Relaxed structures: Pm-3m YMg(100) on Pmna PdP2O6(210)

9 cells of YMg(100) on 2 of PdP2O6(210), with [012] along [001]; the film is strained by +2.2% and −4.0% in the plane and +1.2% along its normal. The learned potential PET-MAD placed the film on the substrate, for up to three pairs of terminations. DFT then relaxed up to 6 Å on each side of the interface, with the rest of the substrate held and the rest of the film rigid, and the same atoms of each slab alone.

The interface (36 Mg, 120 O, 40 P, 20 Pd and 36 Y atoms), relaxed in r2SCAN+rVV10:
252
Lattice="-8.2961 0 0 -4.148 -15.3867 0 0 0 46.08" pbc="T T F"
O -8.799 -15.212 6.692
O -4.651 -15.212 6.692
O -9.866 -7.522 6.695
O -5.717 -7.522 6.695
P -12.274 -14.915 7.946
P -8.126 -14.915 7.946
O -11.234 -13.688 7.867
O -7.086 -13.688 7.867
O -7.423 -5.99 7.872
O -3.275 -5.99 7.872
P -6.387 -7.223 7.951
P -2.239 -7.223 7.951
O -9.571 -11.931 8.465
O -5.423 -11.931 8.465
Pd -10.464 -10.114 8.543
Pd -6.316 -10.114 8.543
O -9.089 -4.24 8.482
O -4.941 -4.24 8.482
Pd -8.19 -2.426 8.55
Pd -4.042 -2.426 8.55
O -7.164 -8.331 8.675
O -3.015 -8.331 8.675
O -7.348 -0.639 8.666
O -3.2 -0.639 8.666
P -10.219 -13.194 8.982
P -6.071 -13.194 8.982
P -8.438 -5.505 8.989
P -4.29 -5.505 8.989
O -9.134 -14.327 9.089
O -4.986 -14.327 9.089
O -9.522 -6.639 9.091
O -5.374 -6.639 9.091
O -10.983 -13.12 10.281
O -6.835 -13.12 10.281
O -9.578 -9.727 10.324
O -5.43 -9.727 10.324
O -7.673 -5.437 10.288
O -3.525 -5.437 10.288
O -4.939 -2.026 10.321
O -0.791 -2.026 10.321
P -10.373 -9.711 11.599
P -6.225 -9.711 11.599
O -7.256 -8.502 11.593
O -3.108 -8.502 11.593
P -8.295 -2.017 11.598
P -4.146 -2.017 11.598
O -7.263 -0.81 11.593
O -3.115 -0.81 11.593
O -11.14 -10.922 12.028
O -6.992 -10.922 12.028
O -7.526 -3.228 12.02
O -3.378 -3.228 12.02
Pd -10.324 -12.74 12.123
Pd -6.176 -12.74 12.123
Pd -8.338 -5.049 12.124
Pd -4.189 -5.049 12.124
O -9.603 -14.596 12.304
O -5.455 -14.596 12.304
O -9.063 -6.903 12.304
O -4.915 -6.903 12.304
O -9.333 -9.317 12.741
O -5.185 -9.317 12.741
P -8.296 -8.111 12.735
P -4.148 -8.111 12.735
O -5.185 -1.624 12.741
O -1.037 -1.624 12.741
P -6.222 -0.417 12.735
P -2.074 -0.417 12.735
O -9.603 -12.28 13.95
O -5.455 -12.28 13.95
O -7.529 -8.12 14.018
O -3.381 -8.12 14.018
O -9.064 -4.587 13.95
O -4.915 -4.587 13.95
O -6.989 -0.427 14.018
O -2.842 -0.427 14.018
P -10.37 -12.289 15.232
P -6.222 -12.289 15.232
O -7.259 -11.083 15.227
O -3.111 -11.083 15.227
P -8.296 -4.596 15.232
P -4.148 -4.596 15.232
O -7.259 -3.39 15.227
O -3.111 -3.39 15.227
O -11.137 -13.497 15.663
O -6.989 -13.497 15.663
O -7.529 -5.804 15.663
O -3.381 -5.804 15.663
Pd -10.37 -15.337 15.8
Pd -6.222 -15.337 15.8
Pd -8.296 -7.644 15.8
Pd -4.148 -7.644 15.8
O -9.064 -9.484 15.937
O -4.915 -9.484 15.937
O -5.455 -1.79 15.937
O -1.307 -1.79 15.937
O -9.333 -11.898 16.373
O -5.185 -11.898 16.373
P -8.296 -10.692 16.368
P -4.148 -10.692 16.368
O -9.333 -4.204 16.373
O -5.185 -4.204 16.373
P -6.222 -2.998 16.368
P -2.074 -2.998 16.368
O -9.603 -14.861 17.582
O -5.455 -14.861 17.582
O -9.063 -7.168 17.582
O -4.915 -7.168 17.582
O -7.529 -10.701 17.65
O -3.381 -10.701 17.65
O -6.989 -3.008 17.65
O -2.841 -3.008 17.65
P -10.37 -14.87 18.865
P -6.222 -14.87 18.865
O -11.407 -13.664 18.859
O -7.259 -13.664 18.859
P -8.296 -7.177 18.865
P -4.148 -7.177 18.865
O -7.259 -5.971 18.859
O -3.111 -5.971 18.859
O -7.524 -8.367 19.334
O -3.372 -8.372 19.328
O -2.83 -0.721 19.294
Pd -2.008 -2.527 19.375
O -6.978 -0.681 19.36
O -9.047 -12.059 19.51
Pd -8.204 -10.276 19.452
Pd -4.013 -10.289 19.496
O -1.274 -4.379 19.52
Pd -6.163 -2.514 19.533
O -4.843 -12.073 19.632
O -5.318 -4.422 19.72
O -9.325 -14.48 20.005
O -5.196 -14.5 20.016
P -8.283 -13.259 20.04
O -9.329 -6.764 20.042
O -5.212 -6.833 20.019
P -6.239 -5.604 19.99
P -2.073 -5.551 19.993
P -4.096 -13.312 20.104
O -1.152 -2.092 21.161
O -7.619 -13.218 21.341
O -2.839 -5.452 21.28
O -11.724 -13.37 21.404
O -8.669 -9.917 21.388
O -6.831 -5.456 21.35
O -4.414 -9.934 21.485
O -5.634 -2.366 22.014
Y -4.701 -4.497 22.123
O -6.876 -8.408 22.348
P -2.057 -1.923 22.32
O -2.641 -0.42 22.317
O -2.739 -8.324 22.515
P -7.874 -9.679 22.607
P -3.712 -9.613 22.735
O -3.09 -2.923 22.701
O -5.061 -6.64 22.904
O -7.276 -0.745 22.959
O -4.974 -0.058 22.961
P -5.832 -1.387 23.116
O -7.15 -10.723 23.385
P -5.867 -7.776 23.387
O -9.319 -6.616 23.432
P -7.637 -15.183 23.491
O -2.984 -10.567 23.62
P -10.006 -7.909 23.632
O -1.112 -1.776 23.631
O -8.917 -9.093 23.688
O -4.834 -8.959 23.741
O -7.436 -13.76 23.798
Pd -7.27 -4.803 23.845
P -8.394 -0.625 24.039
O -4.822 -14.65 24.122
O -5.675 -1.831 24.557
O -6.588 -7.674 24.726
O -3.322 -0.669 24.742
O -2.275 -8.06 25.044
Y -7.327 -12.072 25.185
Pd -10.018 -13.071 25.324
Pd -1.241 -4.207 25.29
Pd -4.656 -11.41 25.38
O -8.014 -1.105 25.451
Y -10.442 -10.292 25.842
Y -8.439 -6.687 25.786
Y -6.907 -3.302 25.936
Y -4.167 -13.922 26.242
Y -5.498 -8.888 26.317
Y -1.96 -1.826 26.255
Y -5.034 -0.189 26.286
Mg -1.286 -4.474 27.936
Mg -9.724 -12.832 27.968
Mg -4.925 -11.403 28.037
Mg -8.071 -9.632 27.983
Mg -5.967 -5.964 28.043
Mg -2.88 -7.645 28.053
Mg -6.653 -14.513 28.196
Mg -4.393 -2.862 28.192
Mg -7.614 -0.999 28.363
Y -8.643 -6.969 29.907
Y -10.631 -10.348 29.964
Y -5.464 -8.635 29.965
Y -6.938 -3.6 30.012
Y -1.833 -1.851 30.038
Y -5.034 -0.127 30.023
Y -4.051 -13.778 30.083
Y -7.344 -12.031 30.083
Y -3.611 -5.271 30.165
Mg -6.642 -14.649 31.93
Mg -9.868 -12.939 31.93
Mg -4.798 -11.23 31.93
Mg -8.024 -9.52 31.93
Mg -2.955 -7.811 31.93
Mg -6.181 -6.101 31.93
Mg -9.407 -4.391 31.93
Mg -4.337 -2.682 31.93
Mg -7.564 -0.972 31.93
Y -4.107 -13.794 33.853
Y -7.333 -12.085 33.853
Y -10.559 -10.375 33.853
Y -5.489 -8.665 33.853
Y -8.716 -6.956 33.853
Y -3.646 -5.246 33.853
Y -6.872 -3.537 33.853
Y -1.802 -1.827 33.853
Y -5.029 -0.117 33.853
Mg -6.64 -14.65 35.748
Mg -9.866 -12.94 35.748
Mg -4.796 -11.23 35.748
Mg -8.022 -9.521 35.748
Mg -2.952 -7.811 35.748
Mg -6.179 -6.101 35.748
Mg -9.405 -4.392 35.748
Mg -4.335 -2.682 35.748
Mg -7.561 -0.973 35.748
Y -4.107 -13.796 37.679
Y -7.333 -12.087 37.679
Y -10.559 -10.377 37.679
Y -5.489 -8.667 37.679
Y -8.716 -6.958 37.679
Y -3.646 -5.248 37.679
Y -6.872 -3.538 37.679
Y -1.802 -1.829 37.679
Y -5.029 -0.119 37.679
Mg -6.64 -14.651 39.647
Mg -9.866 -12.942 39.647
Mg -4.796 -11.232 39.647
Mg -8.023 -9.522 39.647
Mg -2.953 -7.813 39.647
Mg -6.179 -6.103 39.647
Mg -9.405 -4.393 39.647
Mg -4.335 -2.684 39.647
Mg -7.562 -0.974 39.647

The strained slab of Pm-3m YMg(100) alone (36 Mg and 36 Y atoms), relaxed in r2SCAN+rVV10:
72
Lattice="-8.2961 0 0 -4.148 -15.3867 0 0 0 26.88" pbc="T T F"
Y -9.71 -15.331 6.794
Y -4.64 -13.621 6.794
Y -7.866 -11.912 6.794
Y -2.796 -10.202 6.794
Y -6.023 -8.492 6.794
Y -9.249 -6.783 6.794
Y -4.179 -5.073 6.794
Y -7.405 -3.364 6.794
Y -2.336 -1.654 6.794
Mg -7.175 -14.476 8.616
Mg -10.401 -12.767 8.616
Mg -5.331 -11.057 8.616
Mg -8.557 -9.347 8.616
Mg -3.488 -7.638 8.616
Mg -6.714 -5.928 8.616
Mg -1.644 -4.219 8.616
Mg -4.87 -2.509 8.616
Mg -8.097 -0.799 8.616
Y -9.71 -15.331 10.504
Y -4.64 -13.621 10.504
Y -7.866 -11.912 10.504
Y -2.796 -10.202 10.504
Y -6.023 -8.492 10.504
Y -9.249 -6.783 10.504
Y -4.179 -5.073 10.504
Y -7.405 -3.364 10.504
Y -2.335 -1.654 10.504
Mg -7.175 -14.476 12.422
Mg -10.401 -12.767 12.422
Mg -5.331 -11.057 12.422
Mg -8.558 -9.347 12.422
Mg -3.488 -7.638 12.422
Mg -6.714 -5.928 12.422
Mg -1.644 -4.218 12.422
Mg -4.87 -2.509 12.422
Mg -8.097 -0.799 12.422
Y -9.71 -15.331 14.346
Y -4.64 -13.621 14.346
Y -7.866 -11.912 14.346
Y -2.796 -10.202 14.346
Y -6.023 -8.493 14.346
Y -9.249 -6.783 14.346
Y -4.179 -5.073 14.346
Y -7.405 -3.364 14.346
Y -2.336 -1.654 14.346
Mg -7.173 -14.477 16.241
Mg -10.399 -12.767 16.241
Mg -5.329 -11.057 16.241
Mg -8.556 -9.348 16.241
Mg -3.486 -7.638 16.241
Mg -6.712 -5.929 16.241
Mg -1.642 -4.219 16.241
Mg -4.868 -2.509 16.241
Mg -8.095 -0.8 16.241
Y -9.71 -15.333 18.172
Y -4.64 -13.623 18.172
Y -7.866 -11.914 18.172
Y -2.796 -10.204 18.172
Y -6.023 -8.495 18.172
Y -9.249 -6.785 18.172
Y -4.179 -5.075 18.172
Y -7.405 -3.366 18.172
Y -2.336 -1.656 18.172
Mg -7.173 -14.478 20.139
Mg -10.399 -12.769 20.139
Mg -5.329 -11.059 20.139
Mg -8.556 -9.349 20.139
Mg -3.486 -7.64 20.139
Mg -6.712 -5.93 20.139
Mg -1.642 -4.221 20.139
Mg -4.868 -2.511 20.139
Mg -8.095 -0.801 20.139
